Relaxed point defects in Ti2V3C4 (C2/m)

Each is one defect in a periodic cell, named by the atoms that it adds and removes. Nearby atoms may have rearranged, and its site needn't be the most stable one. Unless it was free, the lattice is the bulk crystal's, which may come from another functional.

One interstitial He atom (C32HeTi16V24), relaxed in r2SCAN with the lattice free:
73
Lattice="3.538 5.9245 -6.4077 -7.076 0 12.8154 9.836 0 -0.0432" pbc="T T T"
C 7.091 5.923 -5.811
V 10.637 5.923 -5.283
C 9.381 4.443 -4.541
Ti 3.173 4.443 -3.925
Ti 8.083 5.922 -3.948
Ti 10.19 4.443 -2.552
Ti 5.28 2.965 -2.529
Ti 5.28 5.922 -2.529
C 8.892 2.963 -1.953
C 3.982 4.443 -1.936
V 7.63 1.489 -1.201
V 2.726 2.964 -1.194
V 7.642 4.443 -1.203
V 2.726 5.923 -1.194
C 6.272 2.964 -0.665
C 1.366 4.443 -0.66
C 6.272 5.923 -0.665
C 1.354 1.478 -0.649
V 9.848 2.959 -0.071
V 9.814 0.003 -0.041
V 4.913 1.481 -0.034
V 4.923 4.443 -0.044
C 8.472 1.484 0.58
C 3.561 2.96 0.588
C 8.475 4.443 0.586
V 2.195 1.473 1.132
V 7.099 2.941 1.107
V 2.232 4.443 1.113
C 0.933 -0.001 1.884
C 5.843 1.48 1.866
C 0.977 2.944 1.872
C 5.857 4.443 1.875
Ti 4.54 2.958 2.45
Ti -0.232 4.443 2.406
Ti -0.356 1.48 2.475
He 8.062 4.443 3.148
Ti 6.644 1.48 3.864
Ti 1.748 2.958 3.889
Ti 6.519 4.443 3.933
C 5.354 0 4.455
C 0.445 1.48 4.473
C 5.31 2.944 4.466
C 0.431 4.443 4.464
V 4.092 1.473 5.206
V -0.812 2.941 5.232
V 4.055 4.443 5.226
C -2.184 1.484 5.759
C 2.726 2.96 5.751
C -2.188 4.443 5.753
V 6.31 0.003 6.337
V 1.375 1.481 6.373
V 6.276 2.96 6.367
V 1.365 4.443 6.383
C 0.023 0.002 6.996
C 4.934 1.478 6.987
C 0.015 2.964 7.004
C 4.921 4.443 6.999
V 3.561 0.021 7.515
V -1.343 1.489 7.54
V 3.561 2.964 7.533
V -1.354 4.443 7.542
C -2.561 0.018 8.28
C 2.305 1.482 8.273
C -2.605 2.963 8.292
Ti 1.002 0.005 8.857
Ti -3.894 1.483 8.883
Ti 1.007 2.965 8.868
Ti -1.79 0.005 10.297
Ti 3.106 1.482 10.271
C 1.772 0.018 10.874
C -3.093 1.482 10.881
V -4.35 0.022 11.639
C -0.812 0.002 12.158

One interstitial N atom (C32NTi16V24), relaxed in r2SCAN with the lattice free:
73
Lattice="3.5059 5.9207 -6.3759 -7.0118 0 12.7519 9.8032 0 -0.0119" pbc="T T T"
V 13.276 5.919 -6.371
C 7.058 5.919 -5.755
V 10.592 5.919 -5.237
C 9.34 4.44 -4.489
C 4.444 5.919 -4.488
Ti 3.158 4.432 -3.891
Ti 8.049 5.919 -3.903
Ti 5.255 2.953 -2.507
Ti 10.156 4.432 -2.506
Ti 5.266 5.919 -2.494
C 8.86 2.973 -1.911
C 3.975 4.44 -1.908
C 8.87 5.919 -1.909
V 7.623 1.488 -1.175
V 2.719 2.983 -1.165
V 2.723 5.919 -1.16
V 7.613 4.456 -1.149
C 1.353 1.486 -0.625
C 6.261 2.96 -0.636
C 1.354 4.436 -0.636
C 6.257 5.919 -0.642
V 4.888 1.472 -0.009
V 0.003 2.959 -0.005
V 4.921 4.445 -0.012
V 0.038 5.919 -0.026
C 8.454 1.481 0.615
C 3.547 2.957 0.615
C 8.456 4.431 0.604
C 3.551 5.919 0.614
V 2.196 1.461 1.128
V 7.09 2.934 1.144
V 2.186 4.429 1.154
V 7.126 5.919 1.235
C 5.834 1.477 1.887
C 0.949 2.944 1.89
C 5.824 4.433 1.882
C 0.942 5.919 1.893
Ti -0.348 1.485 2.485
Ti 4.554 2.964 2.486
Ti -0.388 4.488 2.5
Ti 4.521 5.919 2.476
N -1.75 5.919 3.183
Ti 6.65 1.485 3.87
Ti 1.749 2.964 3.869
Ti 6.69 4.488 3.855
Ti 1.782 5.919 3.879
C 0.469 1.477 4.468
C 5.354 2.944 4.465
C 0.479 4.433 4.473
C 5.361 5.919 4.462
V -0.823 5.919 5.12
V 4.107 1.461 5.227
V -0.787 2.934 5.211
V 4.117 4.429 5.2
C -2.152 1.481 5.74
C 2.755 2.957 5.74
C 2.752 5.919 5.741
C -2.153 4.431 5.751
V 1.415 1.472 6.364
V -3.503 2.959 6.371
V 1.382 4.445 6.367
C 4.95 1.486 6.98
C 0.041 2.96 6.991
C 4.948 4.436 6.991
V -1.32 1.488 7.53
V 3.584 2.983 7.52
V -1.31 4.456 7.504
C 2.318 1.484 8.258
C -2.557 2.973 8.266
Ti -3.894 1.429 8.876
Ti 1.048 2.953 8.862
Ti 3.184 1.429 10.231
C -3.027 1.484 10.849

One interstitial P atom (C32PTi16V24), relaxed in r2SCAN with the lattice free:
73
Lattice="3.5489 5.9459 -6.4383 -7.0979 0 12.8767 9.8631 0 -0.0449" pbc="T T T"
V 13.365 5.944 -6.444
C 7.142 5.944 -5.788
V 10.675 5.944 -5.301
C 9.42 4.459 -4.55
C 4.491 5.944 -4.544
Ti 8.129 5.944 -3.953
Ti 3.204 4.458 -3.941
Ti 10.214 4.458 -2.551
Ti 5.301 2.975 -2.523
Ti 5.289 5.944 -2.539
C 8.868 3.014 -1.948
C 3.998 4.459 -1.942
C 8.926 5.944 -1.949
V 7.646 1.487 -1.183
V 2.747 2.99 -1.187
V 7.659 4.475 -1.188
V 2.743 5.944 -1.191
C 1.372 4.453 -0.656
C 6.276 5.944 -0.704
C 1.357 1.496 -0.61
C 6.296 2.975 -0.646
V 4.933 1.479 -0.016
V 0.003 2.971 -0.005
V 4.936 4.463 -0.038
V 0.053 5.944 -0.048
C 8.497 1.489 0.601
C 3.573 2.967 0.592
C 8.512 4.446 0.556
C 3.576 5.944 0.586
V 2.21 1.467 1.134
V 7.122 2.952 1.133
V 2.223 4.455 1.129
V 7.104 5.944 1.125
C 5.871 1.484 1.888
C 1.001 2.928 1.894
C 5.831 4.447 1.865
C 0.992 5.944 1.885
Ti -0.272 4.425 2.44
Ti -0.345 1.484 2.497
Ti 4.568 2.967 2.469
Ti 4.536 5.944 2.46
P -1.772 5.944 3.215
Ti 6.665 1.484 3.887
Ti 1.752 2.967 3.915
Ti 6.592 4.425 3.945
Ti 1.784 5.944 3.925
C 0.449 1.484 4.496
C 5.319 2.928 4.491
C 0.489 4.447 4.519
C 5.328 5.944 4.499
V 4.11 1.467 5.251
V -0.802 2.952 5.252
V 4.097 4.455 5.255
V -0.784 5.944 5.26
C -2.177 1.489 5.783
C 2.747 2.967 5.792
C -2.192 4.446 5.828
C 2.744 5.944 5.798
V 1.387 1.479 6.4
V -3.546 2.971 6.434
V 1.384 4.463 6.422
C 4.963 1.496 6.994
C 0.024 2.975 7.03
C 4.948 4.453 7.04
V -1.326 1.487 7.567
V 3.573 2.99 7.571
V -1.339 4.475 7.572
C 2.282 1.496 8.304
C -2.548 3.014 8.332
Ti -3.821 1.517 8.878
Ti 1.019 2.975 8.907
Ti 3.043 1.517 10.383
C -3.06 1.496 10.957

One interstitial B atom (BC32Ti16V24), relaxed in r2SCAN with the lattice free:
73
Lattice="3.523 5.9283 -6.3895 -7.046 0 12.7791 9.825 0 -0.0261" pbc="T T T"
V 13.307 5.926 -6.402
C 7.083 5.926 -5.774
V 10.616 5.926 -5.253
C 9.366 4.448 -4.507
C 4.461 5.926 -4.511
Ti 3.174 4.442 -3.907
Ti 8.079 5.926 -3.908
Ti 5.278 2.965 -2.511
Ti 10.179 4.442 -2.518
Ti 5.274 5.926 -2.516
C 8.864 2.986 -1.922
C 3.988 4.448 -1.918
C 8.893 5.926 -1.913
V 7.624 1.493 -1.178
V 2.728 2.99 -1.177
V 2.738 5.926 -1.171
V 7.628 4.475 -1.147
C 6.271 5.926 -0.651
C 1.35 1.49 -0.633
C 6.274 2.966 -0.638
C 1.364 4.443 -0.639
V 4.896 1.474 -0.013
V 0.003 2.962 -0.005
V 4.935 4.451 -0.022
V 0.047 5.926 -0.023
C 8.466 1.481 0.604
C 3.557 2.959 0.602
C 8.481 4.435 0.598
C 3.562 5.926 0.605
V 2.203 1.45 1.112
V 7.102 2.934 1.142
V 2.207 4.432 1.143
V 7.16 5.926 1.278
C 5.843 1.476 1.883
C 0.967 2.938 1.887
C 5.826 4.433 1.879
C 0.97 5.926 1.887
Ti -0.349 1.482 2.483
Ti 4.553 2.96 2.476
Ti -0.345 4.455 2.484
Ti 4.532 5.926 2.468
B -1.759 5.926 3.19
Ti 6.656 1.482 3.872
Ti 1.755 2.96 3.878
Ti 6.653 4.455 3.87
Ti 1.776 5.926 3.886
C 0.465 1.476 4.471
C 5.341 2.938 4.468
C 0.482 4.433 4.476
C 5.337 5.926 4.467
V -0.853 5.926 5.076
V 4.105 1.45 5.242
V -0.795 2.934 5.212
V 4.101 4.432 5.211
C 2.746 5.926 5.749
C -2.159 1.481 5.75
C 2.751 2.959 5.752
C -2.173 4.435 5.757
V 1.412 1.474 6.367
V -3.52 2.962 6.385
V 1.373 4.451 6.376
C 4.958 1.49 6.987
C 0.034 2.966 6.992
C 4.943 4.443 6.993
V -1.316 1.493 7.532
V 3.579 2.99 7.532
V -1.32 4.475 7.501
C 2.303 1.492 8.268
C -2.556 2.986 8.276
Ti -3.868 1.469 8.874
Ti 1.03 2.965 8.866
Ti 3.13 1.469 10.26
C -3.041 1.492 10.865

One interstitial O atom (C32OTi16V24), relaxed in r2SCAN with the lattice free:
73
Lattice="3.5015 5.9194 -6.3795 -7.0029 0 12.7591 9.804 0 -0.0047" pbc="T T T"
V 13.295 5.918 -6.371
C 7.06 5.918 -5.739
V 10.596 5.918 -5.232
C 9.343 4.436 -4.486
C 4.441 5.918 -4.483
Ti 3.151 4.432 -3.89
Ti 8.049 5.918 -3.902
Ti 5.256 2.955 -2.504
Ti 10.16 4.432 -2.503
Ti 5.262 5.918 -2.492
C 8.866 2.967 -1.907
C 3.968 4.436 -1.907
C 8.87 5.918 -1.91
V 7.626 1.478 -1.169
V 2.718 2.968 -1.16
V 7.615 4.438 -1.165
V 2.715 5.918 -1.161
C 6.251 5.918 -0.655
C 1.358 1.482 -0.623
C 6.26 2.957 -0.637
C 1.353 4.435 -0.635
V 4.904 1.477 -0.004
V 0.003 2.958 -0.005
V 4.905 4.439 -0.01
V 0.016 5.918 -0.023
C 8.456 1.48 0.621
C 3.55 2.959 0.623
C 8.452 4.434 0.609
C 3.55 5.918 0.616
V 7.091 2.947 1.146
V 7.087 5.918 1.141
V 2.194 1.478 1.151
V 2.183 4.437 1.155
C 5.841 1.48 1.893
C 0.943 2.949 1.894
C 5.832 4.438 1.885
C 0.936 5.918 1.895
Ti -0.35 1.484 2.489
Ti 4.553 2.961 2.49
Ti -0.367 4.467 2.488
Ti 4.529 5.918 2.479
O -1.748 5.918 3.185
Ti 6.658 1.484 3.876
Ti 1.755 2.961 3.875
Ti 6.675 4.467 3.877
Ti 1.779 5.918 3.886
C 0.467 1.48 4.473
C 5.365 2.949 4.472
C 0.476 4.438 4.48
C 5.372 5.918 4.47
V 4.114 1.478 5.215
V -0.783 2.947 5.22
V 4.125 4.437 5.211
V -0.779 5.918 5.225
C -2.148 1.48 5.744
C 2.758 2.959 5.743
C 2.759 5.918 5.75
C -2.144 4.434 5.757
V 1.404 1.477 6.37
V -3.499 2.958 6.375
V 1.403 4.439 6.375
C 4.95 1.482 6.989
C 0.048 2.957 7.003
C 4.955 4.435 7.001
V -1.318 1.479 7.535
V 3.59 2.968 7.526
V -1.307 4.438 7.53
C 2.33 1.478 8.265
C -2.558 2.967 8.273
Ti -3.868 1.449 8.868
Ti 1.052 2.955 8.87
Ti 3.173 1.449 10.257
C -3.025 1.478 10.86

One interstitial Cl atom (C32ClTi16V24), relaxed in r2SCAN with the lattice free:
73
Lattice="3.544 5.947 -6.4326 -7.088 0 12.8651 9.8654 0 -0.036" pbc="T T T"
C 9.415 4.458 -4.543
Ti 3.192 4.464 -3.941
Ti 5.297 2.983 -2.522
Ti 10.207 4.464 -2.545
C 8.864 3.017 -1.938
C 3.984 4.458 -1.942
V 7.64 1.485 -1.178
V 2.736 2.975 -1.184
V 7.651 4.461 -1.202
C 1.362 4.455 -0.657
C 1.357 1.488 -0.627
C 6.285 2.976 -0.649
V 9.841 0 -0.015
V 4.94 1.487 -0.016
V 9.86 2.973 -0.044
V 4.915 4.459 -0.037
C 8.492 1.491 0.604
C 3.569 2.97 0.596
C 8.497 4.458 0.575
C 3.597 0 0.668
V 7.13 0 1.14
V 2.203 1.485 1.149
V 7.118 2.971 1.131
V 2.215 4.461 1.125
C 0.939 0 1.894
C 5.871 1.488 1.889
C 0.991 2.929 1.886
C 5.84 4.458 1.872
Ti -0.249 4.403 2.426
Ti 4.575 0 2.482
Ti -0.352 1.482 2.492
Ti 4.557 2.963 2.469
Ti 1.735 0 3.898
Ti 6.663 1.482 3.888
Ti 1.753 2.963 3.911
Ti 6.56 4.403 3.953
C 5.372 0 4.486
C 0.44 1.488 4.49
C 5.32 2.929 4.494
C 0.47 4.458 4.508
V -0.82 0 5.239
V 4.107 1.485 5.23
V -0.808 2.971 5.248
V 4.096 4.461 5.255
C 2.713 0 5.712
C -2.182 1.491 5.776
C 2.741 2.97 5.784
C -2.187 4.458 5.805
V 6.335 0 6.359
V 1.371 1.487 6.396
V 6.316 2.973 6.388
V 1.396 4.459 6.417
C 0.022 0 7.018
C 4.953 1.488 7.007
C 0.025 2.976 7.029
C 4.948 4.455 7.037
V 3.518 0 7.468
V -1.329 1.485 7.558
V 3.574 2.975 7.564
V -1.341 4.461 7.582
C -2.567 0 8.317
C 2.296 1.488 8.305
C -2.553 3.017 8.318
Ti 0.994 0 8.891
Ti -3.793 1.543 8.859
Ti 1.013 2.983 8.901
Cl 4.544 0 9.604
Ti -1.772 0 10.354
Ti 3.016 1.543 10.386
C 1.789 0 10.928
C -3.074 1.488 10.94
V -4.295 -0.001 11.777
C -0.799 0 12.227

One interstitial Zn atom (C32Ti16V24Zn), relaxed in r2SCAN with the lattice free:
73
Lattice="3.5565 5.949 -6.4357 -7.113 0 12.8714 9.8682 0 -0.0535" pbc="T T T"
V 13.406 5.947 -6.475
C 7.152 5.947 -5.798
V 10.687 5.947 -5.298
C 9.43 4.462 -4.555
C 4.501 5.947 -4.549
Ti 3.207 4.468 -3.945
Ti 8.139 5.947 -3.95
Ti 10.223 4.468 -2.554
Ti 5.316 2.985 -2.518
Ti 5.291 5.947 -2.548
C 8.87 3.013 -1.947
C 4 4.462 -1.944
C 8.93 5.947 -1.95
V 7.64 1.487 -1.179
V 2.745 2.97 -1.197
V 7.665 4.474 -1.196
V 2.744 5.947 -1.2
C 6.298 2.979 -0.65
C 1.376 4.459 -0.657
C 6.278 5.947 -0.7
C 1.357 1.49 -0.63
V 4.946 1.485 -0.025
V 0.003 2.973 -0.005
V 4.927 4.46 -0.038
V 0.025 5.947 -0.024
C 8.497 1.486 0.595
C 3.576 2.966 0.588
C 8.517 4.455 0.567
C 3.576 5.947 0.588
V 2.209 1.471 1.133
V 7.128 2.975 1.135
V 2.233 4.458 1.116
V 7.093 5.947 1.085
C 5.873 1.484 1.881
C 1.004 2.932 1.884
C 5.84 4.448 1.866
C 0.99 5.947 1.886
Ti -0.238 4.381 2.43
Ti -0.35 1.477 2.491
Ti 4.558 2.961 2.455
Ti 4.557 5.947 2.46
Zn -1.775 5.947 3.213
Ti 6.667 1.477 3.882
Ti 1.759 2.961 3.918
Ti 6.555 4.381 3.943
Ti 1.761 5.947 3.913
C 0.444 1.484 4.492
C 5.313 2.932 4.489
C 0.477 4.448 4.507
C 5.327 5.947 4.487
V 4.108 1.471 5.24
V -0.811 2.975 5.238
V 4.084 4.458 5.257
V -0.776 5.947 5.288
C -2.18 1.486 5.778
C 2.741 2.966 5.785
C -2.2 4.455 5.806
C 2.741 5.947 5.785
V 1.371 1.485 6.398
V -3.554 2.973 6.431
V 1.39 4.46 6.411
C 4.96 1.49 7.003
C 0.019 2.979 7.023
C 4.941 4.459 7.03
V -1.323 1.487 7.552
V 3.572 2.97 7.57
V -1.347 4.474 7.569
C 2.283 1.497 8.302
C -2.553 3.013 8.32
Ti -3.794 1.565 8.866
Ti 1.001 2.985 8.891
Ti 2.999 1.565 10.378
C -3.079 1.497 10.942

One interstitial F atom (C32FTi16V24), relaxed in r2SCAN with the lattice free:
73
Lattice="3.5123 5.9273 -6.3959 -7.0246 0 12.7917 9.8185 0 -0.0134" pbc="T T T"
V 3.519 5.925 -6.388
C 7.084 5.925 -5.747
V 10.622 5.925 -5.248
C 9.365 4.44 -4.502
C 4.454 5.925 -4.495
Ti 3.16 4.445 -3.902
Ti 8.068 5.925 -3.913
Ti 5.274 2.965 -2.505
Ti 10.176 4.445 -2.516
Ti 5.268 5.925 -2.506
C 8.869 2.976 -1.915
C 3.971 4.44 -1.916
C 8.882 5.925 -1.923
V 7.629 1.474 -1.168
V 2.724 2.958 -1.166
V 7.63 4.43 -1.188
V 2.715 5.925 -1.17
C 6.252 5.925 -0.672
C 1.363 1.478 -0.63
C 6.266 2.961 -0.64
C 1.358 4.441 -0.64
V 4.93 1.486 -0.005
V 0.003 2.962 -0.005
V 4.894 4.438 -0.018
V 9.817 5.925 -0.03
C 8.466 1.483 0.617
C 3.558 2.962 0.618
C 8.461 4.446 0.608
C 3.553 5.925 0.611
V 7.1 2.966 1.143
V 2.195 4.449 1.145
V 7.06 5.925 1.061
V 2.194 1.494 1.165
C 5.853 1.483 1.894
C 0.955 2.948 1.893
C 5.847 4.45 1.887
C 0.943 5.925 1.896
Ti -0.352 1.479 2.493
Ti 4.55 2.959 2.483
Ti -0.311 4.417 2.463
Ti 4.546 5.925 2.476
F -1.753 5.925 3.193
Ti 6.664 1.479 3.88
Ti 1.762 2.959 3.891
Ti 6.622 4.417 3.91
Ti 1.766 5.925 3.897
C 0.459 1.483 4.48
C 5.357 2.948 4.481
C 0.465 4.45 4.486
C 5.369 5.925 4.478
V 4.118 1.494 5.208
V -0.788 2.966 5.23
V 4.116 4.449 5.228
V -0.748 5.925 5.312
C -2.154 1.483 5.756
C 2.754 2.962 5.755
C -2.149 4.446 5.765
C 2.758 5.925 5.763
V 1.382 1.486 6.378
V -3.51 2.962 6.391
V 1.418 4.438 6.391
C 4.949 1.478 7.004
C 0.045 2.961 7.014
C 4.953 4.441 7.013
V -1.317 1.474 7.541
V 3.588 2.958 7.539
V -1.318 4.43 7.561
C 2.334 1.474 8.283
C -2.557 2.976 8.289
Ti -3.823 1.507 8.859
Ti 1.038 2.965 8.879
Ti 3.11 1.507 10.306
C -3.047 1.474 10.882
